Relaxed surfaces of BiTa3O9 (P21/m)

Miller indices refer to the conventional cell with roughly a = 5.4 Å, b = 7.6 Å, c = 8.4 Å, beta = 92.6°. A slab's termination, or an adsorbate's site, needn't be the most stable one. Unless it was free, the lattice is the bulk crystal's, which may come from another functional.

A (10-2) slab (8 Bi, 72 O and 24 Ta atoms), relaxed in r2SCAN:
104
Lattice="7.5445 0 0 0 13.2863 0 0 0 27.7515" pbc="T T F"
O 4.312 4.45 7.478
O 7.005 4.45 7.478
O 0.277 1.413 7.817
O 3.496 1.413 7.817
Bi 5.658 2.8 8.132
O 1.886 12.593 8.067
O 5.658 13.147 8.215
O 0.283 7.196 8.313
O 3.489 7.196 8.313
O 5.658 8.822 8.284
O 3.997 10.949 8.52
O 7.319 10.949 8.52
Ta 0.031 12.877 8.564
Ta 3.741 12.877 8.564
O 1.886 4.76 8.813
O 1.886 9.258 8.761
Ta 0.021 5.446 8.9
Ta 3.751 5.446 8.9
Ta 3.823 9.075 8.879
Ta 7.494 9.075 8.879
Bi 1.886 2.329 8.951
O 5.658 5.86 9.48
O 4.157 3.478 9.89
O 7.159 3.478 9.89
O 0.27 0.111 10.297
O 3.503 0.111 10.297
O 4.117 8.821 10.692
O 7.2 8.821 10.692
O 0.291 5.744 11.023
O 3.481 5.744 11.023
O 1.886 3.45 11.511
Bi 5.658 6.595 11.587
Ta 3.804 3.652 11.8
Ta 7.513 3.652 11.8
O 0.41 11.342 12.044
O 3.362 11.342 12.044
O 5.658 12.939 11.96
O 5.658 4.416 12.056
O 4.138 1.929 12.345
O 7.179 1.929 12.345
O 1.886 8.864 12.255
Ta 3.783 13.256 12.332
Ta 7.534 13.256 12.332
Ta 0.049 9.607 12.52
Ta 3.724 9.607 12.52
O 1.886 0.32 12.592
Bi 1.886 6.444 12.566
O 5.658 9.846 12.723
O 4.029 7.62 13.301
O 7.287 7.62 13.301
O 0.375 4.569 13.521
O 3.398 4.569 13.521
O 4.147 12.947 14.23
O 7.17 12.947 14.23
O 0.257 9.896 14.45
O 3.515 9.896 14.45
O 1.886 7.67 15.028
O 5.658 3.91 15.16
Ta 3.821 7.909 15.232
Ta 7.496 7.909 15.232
Bi 5.658 11.072 15.186
O 0.366 2.301 15.407
O 3.407 2.301 15.407
Ta 0.011 4.26 15.419
Ta 3.762 4.26 15.419
O 5.658 8.652 15.496
O 4.182 6.174 15.708
O 7.135 6.174 15.708
O 1.886 13.1 15.696
O 1.886 4.577 15.791
Ta 0.032 0.578 15.951
Ta 3.741 0.578 15.951
O 5.658 0.78 16.24
Bi 1.886 10.921 16.164
O 4.064 11.773 16.729
O 7.253 11.773 16.729
O 0.344 8.695 17.06
O 3.428 8.695 17.06
O 4.042 4.119 17.454
O 7.275 4.119 17.454
O 0.385 0.752 17.862
O 3.387 0.752 17.862
O 1.886 11.656 18.271
Bi 5.658 1.901 18.801
Ta 0.051 8.441 18.873
Ta 3.721 8.441 18.873
Ta 3.793 12.07 18.851
Ta 7.524 12.07 18.851
O 5.658 12.756 18.938
O 5.658 8.258 18.991
Ta 3.803 4.639 19.187
Ta 7.514 4.639 19.187
O 0.225 6.567 19.231
O 3.547 6.567 19.231
O 4.056 10.32 19.438
O 7.261 10.32 19.438
O 1.886 4.37 19.536
O 1.886 8.695 19.467
Bi 1.886 1.43 19.62
O 5.658 4.923 19.685
O 4.049 2.816 19.935
O 7.268 2.816 19.935
O 0.539 13.067 20.274
O 3.233 13.067 20.274

A (10-1) slab (6 Bi, 54 O and 18 Ta atoms), relaxed in r2SCAN:
78
Lattice="7.5445 0 0 0 9.6546 0 0 0 27.7687" pbc="T T F"
Bi 1.886 2.604 7.552
O 1.886 5.598 7.611
O 0.467 1.018 7.711
O 3.305 1.018 7.711
O 5.658 5.984 8.046
Ta 0.068 5.894 8.345
Ta 3.704 5.894 8.345
O 0.237 7.76 8.327
O 3.536 7.76 8.327
O 3.922 3.861 8.38
O 7.395 3.861 8.38
O 5.658 9.41 8.824
Ta 0.026 9.557 9.122
Ta 3.746 9.557 9.122
O 1.886 3.117 9.772
O 1.886 9.502 9.763
O 0.279 5.681 10.171
O 3.493 5.681 10.171
O 4.142 1.569 10.257
O 7.174 1.569 10.257
Ta 3.859 3.355 10.272
Ta 7.457 3.355 10.272
O 5.658 3.991 10.607
O 4.254 8.556 11.037
O 7.062 8.556 11.037
Bi 5.658 6.735 11.281
Bi 1.886 5.741 12.14
O 0.443 3.8 12.155
O 3.329 3.8 12.155
O 1.886 8.334 12.499
Ta 0.075 8.937 12.812
Ta 3.697 8.937 12.812
O 0.389 1.087 13.002
O 3.383 1.087 13.002
O 4.097 6.769 12.959
O 7.219 6.769 12.959
O 5.658 2.653 13.409
O 5.658 9.149 13.389
Ta 0 2.809 13.884
Ta 3.772 2.809 13.884
O 1.886 2.964 14.359
O 1.886 6.123 14.379
O 4.161 4.53 14.767
O 7.156 4.53 14.767
O 0.325 8.503 14.81
O 3.447 8.503 14.81
Ta 3.847 6.335 14.956
Ta 7.469 6.335 14.956
O 5.658 6.937 15.27
O 4.215 1.817 15.614
O 7.101 1.817 15.614
Bi 5.658 9.531 15.629
Bi 1.886 8.537 16.488
O 0.482 6.715 16.732
O 3.29 6.715 16.732
O 1.886 1.626 17.162
Ta 0.087 2.262 17.496
Ta 3.685 2.262 17.496
O 0.37 4.048 17.511
O 3.402 4.048 17.511
O 4.051 9.591 17.598
O 7.265 9.591 17.598
O 5.658 2.5 17.997
O 5.658 5.77 18.005
Ta 3.798 5.715 18.647
Ta 7.518 5.715 18.647
O 1.886 5.861 18.944
O 0.149 1.756 19.389
O 3.623 1.756 19.389
O 4.009 7.511 19.442
O 7.308 7.511 19.442
Ta 3.84 9.378 19.423
Ta 7.476 9.378 19.423
O 1.886 9.288 19.723
O 4.239 4.599 20.057
O 7.077 4.599 20.057
O 5.658 0.019 20.158
Bi 5.658 3.013 20.217
